Relaxed structures: La2AlSi

One point defect at a time was put into La2AlSi: Al vacancy; Al-on-La antisite (7-fold site); La vacancy (15-fold site). The perfect cell has 32 atoms. Its lattice was held, and the atoms relaxed.

La2AlSi (Pmc21), relaxed in PBEsol:
{"group": "Pmc2_1", "cell": {"a": 4.099, "b": 6.074, "c": 8.466}, "sites": [["Al", "2a", 0, 0.3718, 0.8488], ["La", "2a", 0, 0.1273, 0.5003], ["La", "2b", 0.5, 0.3499, 0.1413], ["Si", "2b", 0.5, 0.136, 0.7855]]}

A neutral Al vacancy in La2AlSi (Pmc21), 32-atom cell, relaxed in r2SCAN:
31
Lattice="-8.3239 6.1464 0 8.3239 6.1464 0 0 -6.1464 -8.6263" pbc="T T T"
La 0 -5.339 -8.621
La -4.183 0.809 -8.622
La 4.183 0.809 -8.622
Al 0 3.884 -7.356
Al 0 -2.256 -7.296
Al -4.15 3.889 -7.334
Al 4.15 3.889 -7.334
Si -2.083 -0.829 -6.794
Si 2.083 -0.829 -6.794
Si -2.068 5.322 -6.775
Si 2.068 5.322 -6.775
La -2.064 2.171 -5.534
La 2.064 2.171 -5.534
La -6.251 2.228 -5.436
La 6.251 2.228 -5.436
La 0 -0.737 -4.355
La -4.168 5.351 -4.325
La 4.168 5.351 -4.325
La 0 5.455 -4.273
Al -4.109 2.227 -2.999
Al 4.109 2.227 -2.999
Al 0 2.276 -3.017
Si -2.043 0.822 -2.471
Si 2.043 0.822 -2.471
Si -2.202 6.923 -2.443
Si 2.202 6.923 -2.443
La -6.247 3.897 -1.259
La 6.247 3.897 -1.259
La -2.084 3.976 -1.213
La 2.084 3.976 -1.213
La 0 6.909 -0.097

A neutral Al vacancy in La2AlSi (Pmc21), 32-atom cell, relaxed in PBEsol:
31
Lattice="-8.1988 6.0735 0 8.1988 6.0735 0 0 -6.0735 -8.4656" pbc="T T T"
La 0 -5.284 -8.456
La -4.118 0.789 -8.459
La 4.118 0.789 -8.459
Al 0 -2.249 -7.177
Al -4.089 3.821 -7.202
Al 0 3.821 -7.192
Al 4.089 3.821 -7.202
Si -2.049 -0.817 -6.662
Si 2.049 -0.817 -6.662
Si -2.04 5.264 -6.645
Si 2.04 5.264 -6.645
La -2.041 2.124 -5.434
La 2.041 2.124 -5.434
La -6.173 2.181 -5.341
La 6.173 2.181 -5.341
La 0 -0.747 -4.263
La -4.103 5.299 -4.238
La 4.103 5.299 -4.238
La 0 5.389 -4.194
Al 0 2.26 -2.964
Al -4.053 2.233 -2.944
Al 4.053 2.233 -2.944
Si -2.021 0.797 -2.421
Si 2.021 0.797 -2.421
Si -2.14 6.867 -2.402
Si 2.14 6.867 -2.402
La -6.186 3.86 -1.24
La 6.186 3.86 -1.24
La -2.046 3.955 -1.206
La 2.046 3.955 -1.206
La 0 6.832 -0.086

A neutral Al-on-La antisite (7-fold site) in La2AlSi (Pmc21), 32-atom cell, relaxed in r2SCAN:
32
Lattice="-8.3239 6.1464 0 8.3239 6.1464 0 0 -6.1464 -8.6263" pbc="T T T"
La -4.23 0.774 -8.613
La 0 0.85 -8.608
La 4.23 0.774 -8.613
Al 0 -2.144 -7.264
Al -4.191 3.87 -7.293
Al 4.191 3.87 -7.293
Al 0 4.165 -7.337
Si -2.101 -0.806 -6.78
Si 2.101 -0.806 -6.78
Si -2.182 5.252 -6.627
Si 2.182 5.252 -6.627
La -6.327 2.107 -5.56
La 6.327 2.107 -5.56
La -2.085 2.2 -5.535
La 2.085 2.2 -5.535
La 0 -0.823 -4.285
La -4.18 5.339 -4.257
La 4.18 5.339 -4.257
La 0 5.34 -4.217
Al 0 2.292 -3.103
Al -4.189 2.289 -3.006
Al 4.189 2.289 -3.006
Al 0 8.398 -2.976
Si -2.072 0.839 -2.523
Si 2.072 0.839 -2.523
Si -2.098 6.967 -2.404
Si 2.098 6.967 -2.404
La -2.015 3.873 -1.166
La 2.015 3.873 -1.166
La -6.305 4.035 -1.147
La 6.305 4.035 -1.147
Al 0 0.642 -0.82

A neutral Al-on-La antisite (7-fold site) in La2AlSi (Pmc21), 32-atom cell, relaxed in PBEsol:
32
Lattice="-8.1988 6.0735 0 8.1988 6.0735 0 0 -6.0735 -8.4656" pbc="T T T"
La -4.163 0.762 -8.446
La 0 0.823 -8.444
La 4.163 0.762 -8.446
Al 0 -2.199 -7.155
Al -4.129 3.796 -7.162
Al 4.129 3.796 -7.162
Al 0 4.07 -7.218
Si -2.06 -0.806 -6.657
Si 2.06 -0.806 -6.657
Si -2.139 5.196 -6.518
Si 2.139 5.196 -6.518
La -6.225 2.059 -5.466
La 6.225 2.059 -5.466
La -2.028 2.162 -5.444
La 2.028 2.162 -5.444
La 0 -0.806 -4.217
La -4.127 5.291 -4.186
La 4.127 5.291 -4.186
La 0 5.292 -4.148
Al -4.115 2.279 -2.958
Al 0 2.277 -3.013
Al 4.115 2.279 -2.958
Al 0 8.327 -2.925
Si -2.035 0.835 -2.454
Si 2.035 0.835 -2.454
Si -2.069 6.89 -2.365
Si 2.069 6.89 -2.365
La -2 3.874 -1.165
La 2 3.874 -1.165
La -6.19 4 -1.138
La 6.19 4 -1.138
Al 0 0.641 -0.632

A neutral La vacancy (15-fold site) in La2AlSi (Pmc21), 32-atom cell, relaxed in r2SCAN:
31
Lattice="-8.3239 6.1464 0 8.3239 6.1464 0 0 -6.1464 -8.6263" pbc="T T T"
La 0.051 -5.328 -8.583
La -4.213 0.819 -8.583
La -0.012 0.79 -8.623
La 4.174 0.79 -8.623
Al 0.038 -2.261 -7.276
Al -4.2 3.885 -7.276
Al -0.025 3.866 -7.335
Al 4.187 3.866 -7.335
Si 2.081 5.215 -6.854
Si -2.08 -0.839 -6.785
Si 2.081 -0.742 -6.826
Si -2.082 5.308 -6.785
La -2.053 2.18 -5.518
La 2.081 2.196 -5.518
La 6.215 2.18 -5.518
La 0.066 5.447 -4.395
La 4.096 5.447 -4.395
La 0.011 -0.833 -4.336
La -4.173 5.314 -4.336
Al -4.144 2.238 -2.958
Al 0.01 2.258 -3.01
Al 4.152 2.258 -3.01
Al -0.017 8.385 -2.958
Si -2.062 0.81 -2.468
Si 2.081 0.82 -2.469
Si -2.1 6.956 -2.468
Si 2.081 6.993 -2.396
La 2.081 4.04 -1.258
La -2.054 3.944 -1.219
La 6.216 3.944 -1.219
La -6.243 3.954 -1.195

A neutral La vacancy (15-fold site) in La2AlSi (Pmc21), 32-atom cell, relaxed in PBEsol:
31
Lattice="-8.1988 6.0735 0 8.1988 6.0735 0 0 -6.0735 -8.4656" pbc="T T T"
La 0.04 -5.279 -8.422
La -4.139 0.794 -8.422
Al -0.021 3.798 -7.203
Al 4.12 3.798 -7.203
Al 0.063 -2.278 -7.121
Al -4.162 3.795 -7.121
Si -2.041 -0.844 -6.654
Si 2.05 -0.719 -6.692
Si -2.058 5.229 -6.654
Si 2.05 5.168 -6.715
La -1.999 2.117 -5.429
La 6.099 2.117 -5.429
La 2.05 2.158 -5.422
La 0.05 5.385 -4.304
La 4.049 5.385 -4.304
La 0.018 -0.799 -4.243
La -4.118 5.275 -4.243
Al 0.012 2.264 -2.953
Al 4.088 2.264 -2.953
Al -4.091 2.246 -2.93
Al -0.009 8.32 -2.93
Si -2.029 0.804 -2.425
Si 2.05 0.822 -2.411
Si -2.07 6.878 -2.425
Si 2.05 6.912 -2.351
La -6.149 3.936 -1.189
La -2.019 3.917 -1.198
La 6.118 3.917 -1.198
La 2.05 4.002 -1.226
La -0.014 6.835 -0.002
La 4.113 6.835 -0.002
